Relaxed structures from a DFT study of these cases:
- an O vacancy near the interface of amorphous SiO2 on amorphous InGaZnO4
- an O vacancy with added 2 F near the interface of amorphous SiO2 on amorphous InGaZnO4

They can include metastable forms and reference structures, such as a clean host or a free molecule. Learned potentials proposed many of the starting structures, and made any amorphous part.

A periodic cell (F2Ga20In20O149Si35Zn20, charge +2), relaxed in r2SCAN:
246
Lattice="11 0 0 0 11 0 0 0 26.3236" pbc="T T T"
O 6.955 4.545 0.061
Si 9.344 10.075 0.1
O 4.791 10.283 0.075
O 7.654 9.969 0.188
O 9.81 0.547 0.426
O 6.784 1.891 0.464
O 1.57 7.499 0.54
Zn 8.895 2.15 0.579
O 4.707 3.75 0.583
Zn 0.475 5.81 0.604
Ga 6.316 0.154 0.744
O 2.227 2.519 0.766
O 2.142 10.434 0.836
In 5.434 5.805 0.908
O 9.561 6.046 0.992
O 6.649 7.495 1.144
O 10.024 9.054 1.195
In 8.63 7.592 1.883
Ga 0.942 8.742 1.9
Zn 3.05 3.892 1.987
In 1.935 1.012 2.212
O 9.109 3.205 2.183
O 1.095 4.742 2.21
O 6.073 10.791 2.514
O 4.336 5.419 2.68
Zn 4.636 9.385 2.692
O 2.756 8.468 2.848
Ga 10.741 3.612 2.875
O 0.002 7.493 3.095
O 6.041 2.853 3.195
O 0.761 10.257 3.159
O 0.511 2.029 3.381
Zn 7.888 2.466 3.43
O 3.535 10.941 3.363
O 3.191 2.556 3.471
Zn 3.699 6.995 3.744
O 8.178 8.554 3.682
Ga 5.576 4.524 3.792
O 7.038 5.639 3.924
Zn 0.833 5.917 3.887
Zn 7.425 10.293 3.868
In 5.054 1.223 4.021
O 8.574 0.836 4.248
Ga 2.274 9.837 4.162
O 5.17 8.232 4.284
O 10.394 4.521 4.515
In 10.665 0.611 4.673
In 9.982 8.182 4.779
O 2.438 6.153 4.945
Zn 6.863 7.411 4.882
Ga 2.568 2.218 5.179
O 6.2 10.905 5.302
O 1.763 0.571 5.438
In 8.433 4.922 5.353
O 4.79 4.6 5.462
O 7.296 3.158 5.629
O 2.672 9.019 5.728
O 8.61 6.948 5.847
O 10.562 9.847 5.78
O 4.272 1.897 5.948
Zn 5.05 9.323 5.979
O 0.2 7.01 6.105
O 10.105 1.852 6.346
O 1.881 3.561 6.304
Zn 10.88 3.654 6.339
Ga 3.176 4.987 6.288
In 7.91 1.227 6.366
Ga 1.913 7.517 6.486
Ga 5.648 3.504 6.736
O 6.246 7.955 6.949
O 9.443 4.765 7.286
In 2.022 10.489 7.27
O 3.055 6.412 7.439
Ga 9.999 6.619 7.494
O 8.17 10.53 7.544
Zn 10.04 9.822 7.644
O 4.277 10.155 7.581
Ga 4.519 0.978 7.681
O 6.147 1.839 7.654
O 6.556 4.887 7.742
O 4.003 3.913 7.905
Ga 7.529 8.841 7.931
O 1.562 8.635 8.189
O 2.758 1.258 8.273
Zn 5.626 6.603 8.31
O 9.226 8.117 8.288
Zn 10.35 1.661 8.357
Ga 2.392 3.051 8.438
O 0.316 0 8.487
O 8.49 2.227 8.514
Ga 7.963 4.026 8.622
O 0.553 3.241 8.757
O 0.379 6.149 8.754
Ga 6.841 1.46 9.434
In 2.279 6.969 9.377
O 4.362 7.635 9.463
Ga 10.783 4.683 9.645
O 6.853 9.072 9.646
O 5.046 0.709 9.723
Zn 4.844 4.137 9.802
In 4.777 9.614 9.764
O 8.951 4.949 9.893
O 6.599 3.258 10.046
Zn 0.896 9.631 9.969
O 3.131 3.072 10.249
O 6.255 6.064 10.444
O 3.438 5.592 10.58
O 2.823 10.104 10.71
O 10.278 10.325 10.825
O 7.618 0.68 10.934
In 3.087 1.123 10.87
In 8.344 9.586 10.985
O 1.367 8.008 11.078
Ga 7.944 5.898 11.153
O 0.493 4.973 11.336
Ga 4.753 6.772 11.256
O 9.697 2.52 11.407
Zn 2.339 4.284 11.533
O 8.941 7.359 11.662
Ga 10.516 0.9 11.794
O 1.22 1.592 11.865
In 7.673 2.614 11.899
O 4.78 8.532 11.99
In 0.148 6.919 12.365
O 7.739 4.673 12.53
Zn 10.427 3.894 12.584
In 2.697 8.933 12.69
O 5.721 2.695 12.837
O 7.571 9.472 12.936
O 3.581 1.182 12.965
O 4.538 5.799 13.046
O 9.894 0.055 13.385
O 2.165 6.869 13.405
O 2.478 4.162 13.466
Ga 5.761 9.138 13.528
Zn 8.53 7.872 13.604
O 5.886 0.134 13.671
Si 5.001 1.48 13.68
O 10.229 5.539 13.665
O 10.414 8.408 13.695
O 1.363 10.205 13.654
In 6.062 4.537 13.752
Zn 7.887 0.178 13.892
In 1.793 1.985 13.877
Si 3.101 5.631 13.906
O 8.163 2.1 14.052
O 10.775 2.71 14.062
Si 10.848 9.913 14.112
O 6.626 7.622 14.366
O 4.087 9.095 14.457
Si 9.437 2.567 14.979
O 4.693 2.136 15.124
Si 9.794 5.474 15.226
O 3.499 5.623 15.477
O 8.672 6.658 15.457
O 9.109 4.051 15.55
O 6.411 5.224 15.572
Si 7.019 6.696 15.663
O 10.449 10.07 15.69
O 1.719 1.735 15.841
Si 4.022 9.52 16.042
O 0.086 5.719 16.139
O 9.675 1.551 16.201
O 2.648 10.287 16.343
O 5.391 10.371 16.257
O 7.92 10.665 16.329
Si 9.511 0 16.618
Si 4.811 2.219 16.765
Si 2.297 0.761 16.959
Si 3.654 5.091 17.022
O 6.294 1.651 17.129
O 4.502 3.738 17.093
O 6.637 7.391 17.054
O 4.158 8.311 17.079
Si 6.538 0.046 17.164
O 3.727 1.295 17.497
O 2.146 4.888 17.58
Si 0.665 5.538 17.631
Si 5.253 7.46 17.916
O 4.505 6.043 18.015
O 1.297 0.661 18.215
O 9.841 10.78 18.169
O 0.743 7.027 18.262
O 10.675 4.61 18.506
O 6.551 10.506 18.677
Si 10.911 0.66 19.031
O 10.23 2.111 19.196
O 5.729 8.103 19.327
F 4.777 2.432 19.72
Si 10.498 3.591 19.748
Si 1.269 7.41 19.73
O 2.715 8.136 19.665
F 6.441 4.045 19.907
Si 5.912 9.636 19.887
O 4.402 10.046 20.321
O 3.331 4.162 20.355
O 0.157 0.036 20.485
O 0.247 8.409 20.482
O 0.871 3.51 20.616
Si 4.99 3.797 20.569
O 1.433 6.052 20.582
O 9.301 4.097 20.725
O 4.954 5.531 20.88
Si 3.379 8.947 20.91
Si 1.942 4.612 21.064
O 6.782 9.794 21.23
Si 0.613 9.749 21.333
O 2.196 9.733 21.674
O 4.073 7.848 21.906
O 5.162 3.219 22.09
Si 4.959 6.523 22.162
Si 8.947 3.943 22.292
O 6.512 6.91 22.345
O 7.725 2.945 22.58
O 2.097 4.7 22.66
O 10.857 9.766 22.739
O 6.11 0.858 22.849
O 8.904 8.02 22.844
Si 6.788 10.388 22.759
Si 6.235 2.46 23.009
O 10.306 3.463 23.028
O 8.58 5.383 23.027
O 8.366 10.599 23.111
Si 7.868 6.849 23.199
Si 9.451 9.449 23.416
O 4.433 5.687 23.466
O 6.113 9.363 23.803
Si 2.987 5.08 23.939
O 5.905 2.88 24.551
Si 10.646 3.445 24.609
O 2.342 6.343 24.749
O 3.028 3.716 24.829
O 7.547 6.893 24.803
O 0.802 2.355 24.881
O 9.707 9.385 25.006
O 2.853 9.092 25.09
O 3.053 0.932 25.165
O 10.95 4.938 25.213
O 9.192 3.17 25.324
Si 2.317 2.381 25.466
In 8.741 5.274 25.611
In 6.193 8.462 25.616
Si 2.762 7.578 25.717
Si 3.188 10.474 25.913
Si 6.026 3.211 26.123
O 4.317 7.28 26.192

A periodic cell (F2Ga20In20O149Si35Zn20), relaxed in r2SCAN:
246
Lattice="11 0 0 0 11 0 0 0 26.3236" pbc="T T T"
O 6.95 4.539 0.033
Si 9.345 10.072 0.101
O 4.781 10.276 0.073
O 7.655 9.95 0.197
O 9.809 0.54 0.432
O 6.787 1.881 0.459
O 1.55 7.495 0.506
Zn 8.896 2.146 0.565
O 4.716 3.728 0.581
Zn 0.453 5.81 0.602
Ga 6.317 0.142 0.733
O 2.232 2.517 0.766
O 2.131 10.434 0.821
In 5.41 5.79 0.867
O 9.534 6.056 0.963
O 6.604 7.495 1.132
O 10.021 9.042 1.191
In 8.591 7.596 1.845
Ga 0.933 8.728 1.883
Zn 3.041 3.888 1.986
In 1.926 1.005 2.203
O 9.103 3.214 2.168
O 1.086 4.74 2.207
O 6.067 10.785 2.504
O 4.33 5.408 2.662
Zn 4.635 9.374 2.675
O 2.751 8.458 2.825
Ga 10.731 3.606 2.866
O 0.016 7.481 3.088
O 0.756 10.248 3.146
O 6.035 2.838 3.199
O 3.526 10.934 3.349
O 0.503 2.023 3.37
Zn 7.885 2.446 3.392
O 3.183 2.553 3.47
Zn 3.697 6.99 3.731
O 8.17 8.541 3.657
Ga 5.566 4.513 3.778
O 7.028 5.625 3.909
Zn 0.832 5.908 3.894
Zn 7.421 10.284 3.86
In 5.046 1.208 4.022
Ga 2.269 9.821 4.143
O 8.569 0.83 4.227
O 5.158 8.231 4.273
O 10.389 4.513 4.509
In 10.653 0.607 4.667
In 9.975 8.167 4.758
O 2.445 6.143 4.937
Zn 6.854 7.404 4.858
Ga 2.556 2.213 5.175
In 8.425 4.913 5.335
O 6.198 10.904 5.3
O 1.749 0.569 5.429
O 4.783 4.589 5.454
O 7.283 3.158 5.641
O 2.659 9.016 5.713
O 8.61 6.936 5.834
O 10.533 9.836 5.763
O 4.258 1.89 5.943
Zn 5.053 9.324 5.976
O 0.205 6.997 6.089
O 10.085 1.847 6.334
O 1.868 3.56 6.296
Zn 10.862 3.637 6.338
Ga 3.169 4.982 6.282
In 7.901 1.218 6.351
Ga 1.91 7.52 6.495
Ga 5.642 3.498 6.732
O 6.231 7.956 6.958
O 9.426 4.757 7.279
In 2 10.485 7.263
O 3.066 6.407 7.436
Ga 9.987 6.613 7.466
O 8.158 10.524 7.543
Zn 10.03 9.813 7.639
O 4.254 10.154 7.581
Ga 4.499 0.977 7.68
O 6.13 1.832 7.652
O 6.531 4.885 7.751
O 3.988 3.905 7.901
Ga 7.519 8.834 7.934
O 1.561 8.614 8.165
O 2.739 1.261 8.262
Zn 5.589 6.609 8.29
O 9.214 8.102 8.277
Zn 10.338 1.644 8.354
Ga 2.374 3.047 8.438
O 8.473 2.226 8.518
O 0.311 10.984 8.474
Ga 7.955 4.026 8.612
O 0.369 6.141 8.738
O 0.537 3.239 8.757
Ga 6.823 1.468 9.434
In 2.261 6.975 9.377
O 4.345 7.645 9.471
Ga 10.773 4.684 9.646
O 5.019 0.721 9.719
O 6.842 9.079 9.651
In 4.764 9.626 9.75
Zn 4.828 4.141 9.794
O 8.939 4.953 9.886
O 6.578 3.265 10.05
Zn 0.883 9.655 9.986
O 3.111 3.074 10.251
O 6.251 6.077 10.449
O 3.435 5.593 10.576
O 2.823 10.11 10.725
O 10.253 10.344 10.846
O 7.575 0.688 10.939
In 3.079 1.129 10.885
In 8.318 9.631 10.993
Ga 7.939 5.904 11.149
O 1.365 8.008 11.084
O 0.485 4.986 11.335
Ga 4.746 6.781 11.251
O 9.684 2.532 11.417
Zn 2.327 4.293 11.534
O 8.937 7.357 11.671
Ga 10.499 0.917 11.804
O 1.214 1.59 11.883
In 7.664 2.61 11.898
O 4.776 8.534 12.003
In 0.138 6.928 12.367
O 7.739 4.676 12.527
Zn 10.405 3.912 12.591
In 2.691 8.932 12.69
O 5.718 2.703 12.861
O 3.578 1.2 12.982
O 4.536 5.805 13.044
O 7.567 9.482 12.952
O 9.898 0.077 13.415
O 2.163 6.873 13.418
O 2.478 4.169 13.467
Ga 5.756 9.147 13.538
Zn 8.524 7.875 13.603
O 5.881 0.143 13.683
Si 4.997 1.489 13.704
O 10.229 5.561 13.688
O 10.407 8.421 13.702
O 1.365 10.202 13.666
In 6.065 4.552 13.75
Zn 7.886 0.186 13.92
In 1.784 1.999 13.893
Si 3.103 5.635 13.911
O 8.165 2.112 14.062
O 10.782 2.734 14.08
Si 10.849 9.923 14.121
O 6.616 7.628 14.377
O 4.083 9.109 14.47
Si 9.44 2.582 14.985
O 4.69 2.128 15.154
Si 9.79 5.492 15.247
O 3.514 5.621 15.477
O 8.662 6.673 15.473
O 9.105 4.064 15.56
O 6.417 5.226 15.572
Si 7.009 6.703 15.675
O 10.464 10.078 15.704
O 1.743 1.763 15.86
Si 4.027 9.539 16.055
O 9.681 1.565 16.207
O 0.064 5.742 16.178
O 5.403 10.378 16.264
O 7.932 10.671 16.322
O 2.663 10.323 16.359
Si 9.522 0.014 16.622
Si 4.831 2.229 16.799
Si 2.312 0.793 16.986
Si 3.65 5.085 17.029
O 6.318 1.653 17.124
O 4.532 3.755 17.098
O 6.614 7.387 17.065
O 4.154 8.333 17.094
Si 6.553 0.05 17.171
O 3.741 1.317 17.541
O 2.136 4.848 17.54
Si 0.674 5.531 17.659
Si 5.234 7.468 17.939
O 4.463 6.064 18.02
O 1.292 0.684 18.224
O 9.839 10.796 18.172
O 0.814 7.021 18.281
O 10.684 4.603 18.534
O 6.575 10.502 18.677
Si 10.912 0.66 19.053
O 10.23 2.104 19.255
O 5.732 8.12 19.334
O 2.783 8.158 19.701
F 5.179 2.395 19.774
Si 10.511 3.598 19.799
F 6.333 4.376 19.821
Si 1.384 7.346 19.757
Si 5.929 9.648 19.9
O 3.314 3.772 20.201
O 4.433 10.073 20.353
Si 4.961 3.855 20.526
O 1.624 5.948 20.487
O 0.154 10.944 20.463
O 0.338 8.296 20.558
O 0.844 3.514 20.68
O 9.282 4.118 20.737
Si 2.108 4.478 20.972
O 4.66 5.54 20.967
Si 3.427 8.961 20.965
O 6.822 9.797 21.228
Si 0.644 9.69 21.344
O 2.221 9.753 21.697
O 4.127 7.916 21.992
O 5.216 3.309 22.083
Si 4.946 6.506 22.164
Si 8.96 3.958 22.306
O 6.524 6.877 22.307
O 7.758 2.945 22.61
O 2.261 4.648 22.583
O 10.867 9.736 22.741
O 6.126 0.883 22.8
O 8.891 8.024 22.848
Si 6.805 10.415 22.751
Si 6.241 2.488 22.974
O 10.323 3.479 23.033
O 8.598 5.391 23.075
O 8.388 10.616 23.106
Si 7.843 6.853 23.188
Si 9.452 9.447 23.413
O 4.502 5.75 23.576
O 6.128 9.419 23.816
Si 3.043 5.086 23.904
O 5.903 2.849 24.541
Si 10.656 3.45 24.612
O 2.321 6.345 24.692
O 3.03 3.738 24.843
O 7.525 6.909 24.799
O 0.81 2.357 24.885
O 9.709 9.387 25.005
O 2.842 9.095 25.073
O 3.058 0.938 25.164
O 10.957 4.939 25.22
O 9.2 3.169 25.318
Si 2.328 2.396 25.461
In 8.734 5.274 25.572
In 6.163 8.453 25.587
Si 2.739 7.567 25.674
Si 3.181 10.473 25.901
Si 6.029 3.197 26.102
O 4.284 7.279 26.185

A periodic cell (F2Ga20In20O149Si35Zn20, charge +1, net moment 1 μB), relaxed in r2SCAN:
246
Lattice="11 0 0 0 11 0 0 0 26.3236" pbc="T T T"
O 4.816 10.307 0.017
O 6.939 4.543 0.087
Si 9.361 10.066 0.097
O 7.669 9.973 0.184
O 9.836 0.54 0.379
O 6.782 1.889 0.488
O 1.572 7.5 0.542
Zn 8.91 2.13 0.58
O 4.684 3.749 0.594
Zn 0.481 5.794 0.577
Ga 6.322 0.147 0.747
O 2.19 2.525 0.734
O 2.182 10.457 0.829
In 5.438 5.811 0.947
O 9.58 6.04 0.986
O 6.684 7.479 1.15
O 10.032 9.049 1.199
In 8.666 7.576 1.911
Ga 0.928 8.719 1.927
Zn 3.027 3.893 1.98
In 1.928 1.016 2.202
O 9.101 3.214 2.162
O 1.089 4.745 2.199
O 6.058 10.77 2.506
O 4.322 5.416 2.69
Zn 4.619 9.382 2.726
Ga 10.729 3.613 2.863
O 2.724 8.465 2.857
O 10.963 7.48 3.103
O 0.75 10.26 3.144
O 6.027 2.845 3.191
O 0.497 2.028 3.363
Zn 7.881 2.463 3.405
O 3.524 10.941 3.367
O 3.174 2.553 3.455
O 8.171 8.546 3.688
Ga 5.565 4.513 3.799
Zn 3.678 6.995 3.76
O 7.029 5.627 3.908
Zn 0.811 5.912 3.906
Zn 7.416 10.286 3.87
In 5.049 1.215 4.028
O 8.563 0.835 4.223
Ga 2.251 9.853 4.171
O 5.149 8.224 4.282
O 10.38 4.517 4.504
In 10.645 0.617 4.668
In 9.962 8.179 4.805
O 2.424 6.14 4.943
Zn 6.846 7.401 4.875
Ga 2.554 2.217 5.167
In 8.421 4.917 5.348
O 6.189 10.905 5.302
O 1.748 0.571 5.423
O 4.778 4.599 5.465
O 7.275 3.16 5.628
O 2.655 9.018 5.723
O 10.562 9.849 5.777
O 4.254 1.898 5.938
O 8.599 6.934 5.857
Zn 5.042 9.322 5.982
O 0.197 6.996 6.103
O 10.079 1.854 6.33
O 1.864 3.558 6.29
Zn 10.863 3.642 6.341
Ga 3.159 4.984 6.288
In 7.898 1.224 6.355
Ga 1.9 7.525 6.507
Ga 5.636 3.502 6.739
O 6.224 7.952 6.952
O 9.428 4.754 7.284
In 1.995 10.489 7.268
O 3.054 6.407 7.44
Ga 9.984 6.61 7.487
O 8.161 10.517 7.521
O 4.251 10.156 7.582
Ga 4.5 0.978 7.675
O 6.128 1.837 7.65
O 6.538 4.885 7.748
Zn 10.032 9.822 7.652
O 3.985 3.907 7.902
Ga 7.518 8.831 7.917
O 1.558 8.617 8.175
O 2.742 1.261 8.262
Zn 5.602 6.607 8.3
O 9.213 8.109 8.285
Zn 10.337 1.649 8.351
Ga 2.375 3.046 8.439
O 8.469 2.219 8.516
O 0.314 10.994 8.478
Ga 7.956 4.021 8.613
O 0.539 3.239 8.749
O 0.366 6.143 8.752
Ga 6.82 1.464 9.438
In 2.265 6.968 9.382
O 4.346 7.641 9.469
Ga 10.777 4.676 9.648
O 6.837 9.082 9.631
O 5.024 0.719 9.717
In 4.761 9.623 9.74
Zn 4.826 4.138 9.794
O 8.944 4.94 9.891
O 6.579 3.266 10.046
Zn 0.89 9.645 9.979
O 3.113 3.07 10.249
O 6.26 6.087 10.444
O 3.448 5.587 10.579
O 2.825 10.105 10.72
O 10.259 10.328 10.838
O 7.587 0.689 10.945
In 3.08 1.123 10.869
In 8.326 9.616 10.957
Ga 7.946 5.906 11.144
O 1.373 8.005 11.084
Ga 4.751 6.782 11.247
O 0.504 4.977 11.33
O 9.7 2.526 11.408
Zn 2.344 4.287 11.541
O 8.953 7.356 11.656
Ga 10.506 0.903 11.786
O 1.219 1.576 11.879
In 7.68 2.629 11.88
O 4.774 8.53 12.003
In 0.14 6.919 12.353
O 7.731 4.684 12.523
Zn 10.451 3.885 12.584
In 2.691 8.932 12.684
O 5.729 2.696 12.85
O 7.569 9.471 12.915
O 3.585 1.185 12.967
O 4.529 5.813 13.057
O 9.913 0.069 13.406
O 2.154 6.876 13.415
O 2.481 4.163 13.474
Ga 5.765 9.142 13.523
Zn 8.536 7.88 13.582
O 5.894 0.132 13.674
Si 5.007 1.476 13.678
In 6.057 4.553 13.732
O 10.223 5.541 13.66
O 10.418 8.413 13.7
O 1.377 10.204 13.686
Zn 7.9 0.195 13.811
In 1.79 1.96 13.888
Si 3.089 5.637 13.911
O 8.177 2.104 14.049
O 10.798 2.715 14.086
Si 10.855 9.915 14.122
O 6.641 7.633 14.371
O 4.096 9.122 14.47
Si 9.449 2.563 14.979
O 4.693 2.105 15.134
Si 9.798 5.468 15.218
O 3.466 5.642 15.489
O 8.681 6.652 15.47
O 9.113 4.046 15.555
O 6.413 5.226 15.558
Si 7.031 6.693 15.657
O 10.463 10.066 15.705
O 1.777 1.776 15.868
O 0.1 5.7 16.126
Si 4.042 9.548 16.05
O 9.686 1.551 16.209
O 5.407 10.399 16.28
O 2.684 10.333 16.386
O 7.941 10.658 16.382
Si 9.531 0.001 16.631
Si 4.834 2.237 16.76
Si 2.335 0.806 16.997
Si 3.641 5.1 17.024
O 6.318 1.674 17.134
O 4.507 3.758 17.06
O 6.644 7.375 17.055
O 4.176 8.333 17.08
Si 6.56 0.066 17.182
O 3.76 1.348 17.567
O 2.14 4.873 17.61
Si 0.659 5.533 17.624
Si 5.258 7.463 17.908
O 4.484 6.063 18.009
O 1.327 0.713 18.248
O 0.743 7.032 18.236
O 9.888 10.788 18.181
O 10.632 4.643 18.503
O 6.555 10.545 18.706
Si 10.931 0.692 19.047
O 10.218 2.131 19.189
O 5.754 8.111 19.312
F 5.315 2.807 19.633
O 2.713 8.172 19.62
Si 10.438 3.619 19.741
Si 1.265 7.452 19.693
Si 5.934 9.631 19.892
O 4.427 10.039 20.332
O 0.243 8.469 20.419
O 0.168 0.086 20.515
O 0.788 3.583 20.628
O 3.301 4.232 20.557
O 1.422 6.121 20.588
F 3.292 1.678 20.673
O 9.195 4.083 20.689
Si 4.237 2.93 20.763
O 5.228 5.556 20.756
Si 3.384 8.941 20.888
Si 1.842 4.676 21.121
O 6.806 9.779 21.235
Si 0.623 9.771 21.321
O 2.207 9.729 21.658
O 4.056 7.809 21.855
Si 4.971 6.49 22.081
O 4.936 2.96 22.198
Si 8.858 3.933 22.265
O 6.5 6.915 22.358
O 7.566 3.002 22.505
O 1.899 4.75 22.726
O 10.882 9.729 22.735
O 8.915 7.992 22.848
Si 6.827 10.332 22.78
O 6.144 0.795 22.918
O 10.197 3.398 22.996
O 8.556 5.374 23.004
Si 6.173 2.394 23.066
O 8.405 10.571 23.105
Si 7.856 6.839 23.205
O 4.356 5.604 23.309
Si 9.479 9.413 23.422
O 6.164 9.298 23.807
Si 2.93 5.08 23.916
O 5.897 2.871 24.587
Si 10.602 3.434 24.57
O 0.78 2.359 24.824
O 3.013 3.709 24.792
O 2.38 6.352 24.768
O 7.549 6.867 24.81
O 9.724 9.348 25.01
O 3.038 0.94 25.129
O 2.865 9.095 25.09
O 10.926 4.927 25.168
O 9.161 3.162 25.314
Si 2.287 2.381 25.436
In 8.73 5.259 25.637
In 6.218 8.453 25.642
Si 2.778 7.591 25.737
Si 3.204 10.491 25.895
Si 6.014 3.207 26.163
O 4.332 7.292 26.216

A periodic cell (F2Ga20In20O149Si35Zn20, charge +1, net moment 1 μB), relaxed in r2SCAN:
246
Lattice="11 0 0 0 11 0 0 0 26.3236" pbc="T T T"
O 6.964 4.545 0.08
Si 9.347 10.064 0.094
O 4.806 10.297 0.051
O 7.656 9.97 0.192
O 9.824 0.541 0.347
O 6.791 1.89 0.458
O 1.568 7.51 0.547
Zn 8.913 2.139 0.56
O 4.708 3.751 0.571
Zn 0.48 5.81 0.612
Ga 6.32 0.156 0.751
O 2.228 2.528 0.768
O 2.168 10.46 0.838
In 5.441 5.805 0.926
O 9.572 6.058 0.985
O 6.677 7.48 1.132
O 10.026 9.063 1.204
In 8.652 7.589 1.907
Ga 0.93 8.734 1.928
Zn 3.039 3.903 2.003
In 1.943 1.018 2.223
O 9.118 3.206 2.156
O 1.094 4.748 2.216
O 6.067 10.788 2.514
O 4.335 5.413 2.682
Zn 4.628 9.389 2.721
Ga 10.737 3.611 2.873
O 2.732 8.47 2.857
O 10.974 7.487 3.104
O 6.041 2.847 3.19
O 0.758 10.265 3.156
O 0.512 2.032 3.381
Zn 7.893 2.458 3.396
O 3.533 10.943 3.377
O 3.192 2.558 3.473
O 8.171 8.549 3.691
Ga 5.578 4.516 3.798
Zn 3.688 6.997 3.751
O 7.04 5.632 3.911
Zn 0.814 5.918 3.916
Zn 7.421 10.291 3.877
In 5.06 1.221 4.035
O 8.573 0.837 4.227
Ga 2.261 9.847 4.177
O 5.157 8.229 4.277
O 10.384 4.519 4.511
In 10.655 0.617 4.678
In 9.966 8.18 4.804
O 2.437 6.143 4.939
Zn 6.85 7.403 4.88
Ga 2.567 2.218 5.181
O 6.195 10.907 5.31
O 1.761 0.573 5.436
In 8.425 4.92 5.356
O 4.79 4.6 5.464
O 7.281 3.163 5.633
O 2.672 9.016 5.73
O 10.58 9.843 5.779
O 8.606 6.939 5.862
O 4.269 1.9 5.951
Zn 5.044 9.322 5.983
O 0.203 6.993 6.104
O 10.085 1.864 6.33
O 1.877 3.561 6.3
Zn 10.874 3.65 6.345
Ga 3.172 4.989 6.284
In 7.903 1.231 6.358
Ga 1.903 7.527 6.51
Ga 5.648 3.508 6.746
O 6.233 7.953 6.949
O 9.435 4.757 7.29
In 2.018 10.491 7.275
O 3.038 6.399 7.444
Ga 9.994 6.612 7.495
O 8.187 10.52 7.505
O 4.263 10.164 7.588
Ga 4.522 0.984 7.683
O 6.147 1.844 7.668
O 6.559 4.887 7.75
Zn 10.054 9.822 7.655
O 4 3.908 7.903
Ga 7.532 8.843 7.897
O 1.564 8.619 8.179
O 2.765 1.267 8.284
Zn 10.35 1.653 8.34
Zn 5.658 6.621 8.337
O 9.22 8.113 8.288
Ga 2.384 3.056 8.436
O 0.334 0.005 8.472
O 8.484 2.22 8.533
Ga 7.975 4.025 8.616
O 0.547 3.244 8.741
O 0.366 6.147 8.765
In 2.276 6.958 9.386
Ga 6.841 1.472 9.469
O 4.348 7.652 9.463
O 6.84 9.102 9.606
O 5.048 0.72 9.735
Ga 10.792 4.671 9.662
In 4.768 9.628 9.749
Zn 4.832 4.139 9.788
O 8.957 4.939 9.904
Zn 0.897 9.632 9.964
O 6.589 3.281 10.054
O 3.111 3.08 10.251
O 6.291 6.141 10.411
O 3.491 5.585 10.572
O 2.825 10.105 10.72
In 3.078 1.128 10.836
O 10.239 10.3 10.784
In 8.323 9.577 10.947
O 7.633 0.711 10.982
Ga 7.957 5.914 11.147
O 1.383 8.005 11.085
Ga 4.775 6.802 11.241
O 0.558 4.977 11.321
O 9.724 2.566 11.402
Zn 2.417 4.292 11.585
Ga 10.447 0.894 11.693
O 8.966 7.361 11.658
O 1.189 1.491 11.832
In 7.704 2.692 11.889
O 4.793 8.56 11.986
In 0.163 6.902 12.35
O 7.678 4.729 12.537
Zn 10.632 3.829 12.607
In 2.701 8.95 12.671
O 5.71 2.7 12.835
O 3.573 1.149 12.948
O 7.567 9.46 12.901
O 4.552 5.898 13.057
O 9.902 0.061 13.35
O 2.165 6.957 13.446
O 2.502 4.258 13.484
Ga 5.764 9.152 13.527
O 10.263 5.508 13.64
Zn 8.534 7.873 13.585
O 5.886 0.139 13.664
Zn 7.883 0.225 13.707
Si 4.988 1.48 13.665
In 6.003 4.553 13.741
O 10.432 8.409 13.679
O 1.356 10.247 13.716
In 1.679 1.551 13.884
Si 3.107 5.707 13.915
O 8.184 2.115 14.022
O 10.829 2.643 14.097
Si 10.812 9.913 14.107
O 6.635 7.669 14.409
O 4.082 9.128 14.457
Si 9.457 2.549 14.965
O 4.679 2.109 15.118
Si 9.816 5.46 15.192
O 8.689 6.644 15.415
O 9.144 4.037 15.534
O 3.527 5.698 15.491
O 6.42 5.229 15.556
Si 7.042 6.693 15.659
O 10.409 10.065 15.679
O 1.705 1.643 15.867
O 0.094 5.729 16.124
Si 4.042 9.503 16.052
O 9.644 1.542 16.206
O 5.386 10.382 16.278
O 2.661 10.234 16.418
O 7.91 10.639 16.411
Si 9.491 10.995 16.632
Si 4.804 2.219 16.748
Si 2.314 0.718 17.008
Si 3.67 5.114 17.011
O 6.288 1.665 17.133
O 4.486 3.74 17.065
O 6.698 7.346 17.087
O 4.217 8.27 17.054
Si 6.528 0.059 17.189
O 3.737 1.295 17.508
O 2.162 4.921 17.581
Si 0.672 5.549 17.612
Si 5.3 7.438 17.919
O 4.539 6.026 18.033
O 9.884 10.774 18.172
O 1.348 0.634 18.293
O 0.728 7.037 18.253
O 10.69 4.615 18.494
O 6.516 10.54 18.712
Si 10.931 0.655 19.051
O 10.262 2.115 19.184
O 5.739 8.108 19.331
F 4.708 2.407 19.747
Si 10.524 3.595 19.735
Si 1.248 7.428 19.719
O 2.699 8.143 19.66
F 6.427 4.007 19.877
Si 5.902 9.638 19.903
O 4.391 10.036 20.342
O 3.356 4.241 20.385
O 0.128 0.053 20.526
O 0.226 8.432 20.462
O 0.907 3.523 20.591
Si 5 3.759 20.566
O 1.404 6.081 20.593
O 9.322 4.088 20.712
O 4.939 5.521 20.865
Si 3.36 8.941 20.914
Si 1.928 4.651 21.079
O 6.774 9.792 21.245
Si 0.592 9.751 21.345
O 2.178 9.725 21.68
O 4.048 7.831 21.903
O 5.184 3.216 22.092
Si 4.944 6.519 22.17
Si 8.964 3.935 22.278
O 6.502 6.875 22.311
O 7.744 2.927 22.559
O 2.077 4.729 22.671
O 8.88 8.007 22.822
O 10.848 9.735 22.757
Si 6.785 10.379 22.778
O 6.117 0.856 22.867
Si 6.258 2.457 23.016
O 10.323 3.468 23.017
O 8.581 5.375 22.994
O 8.366 10.585 23.124
Si 7.853 6.828 23.18
Si 9.435 9.419 23.425
O 4.425 5.676 23.463
O 6.11 9.346 23.808
Si 2.974 5.092 23.953
O 5.933 2.9 24.549
Si 10.648 3.456 24.606
O 3.021 3.723 24.826
O 2.349 6.363 24.757
O 7.529 6.867 24.78
O 0.801 2.362 24.88
O 9.68 9.32 25.012
O 2.858 9.102 25.096
O 3.058 0.946 25.154
O 10.962 4.945 25.208
O 9.188 3.184 25.304
Si 2.314 2.387 25.472
In 8.742 5.279 25.624
In 6.206 8.461 25.628
Si 2.766 7.594 25.735
Si 3.202 10.49 25.912
Si 6.036 3.215 26.129
O 4.319 7.287 26.21
